Relaxed crystal structures

CsV2F7 (C2), relaxed in r2SCAN+U:
{"group": "C2", "cell": {"a": 5.525, "b": 5.511, "c": 21.711, "beta": 93.45}, "sites": [["Cs", "4c", 0.101, 0, 0.4144], ["V", "4c", 0.0211, 0.4978, 0.0892], ["V", "4c", 0.0632, 0.498, 0.2675], ["F", "2a", 0, 0.4996, 0], ["F", "2b", 0, 0.4002, 0.5], ["F", "4c", 0.0421, 0.4993, 0.1782], ["F", "4c", 0.0834, 0.4979, 0.3541], ["F", "4c", 0.1866, 0.2481, 0.7313], ["F", "4c", 0.1867, 0.7478, 0.7312], ["F", "4c", 0.2285, 0.2477, 0.9108], ["F", "4c", 0.2293, 0.7477, 0.9108]]}

K3V4F13 (I4/mmm), relaxed in r2SCAN+U:
{"group": "I4/mmm", "cell": {"a": 4.054, "c": 31.878}, "sites": [["K", "2b", 0, 0, 0.5], ["K", "4e", 0, 0, 0.3705], ["V", "4e", 0, 0, 0.0651], ["V", "4e", 0, 0, 0.1949], ["F", "2a", 0, 0, 0], ["F", "8g", 0, 0.5, 0.0643], ["F", "4e", 0, 0, 0.1303], ["F", "8g", 0, 0.5, 0.1857], ["F", "4e", 0, 0, 0.2504]]}
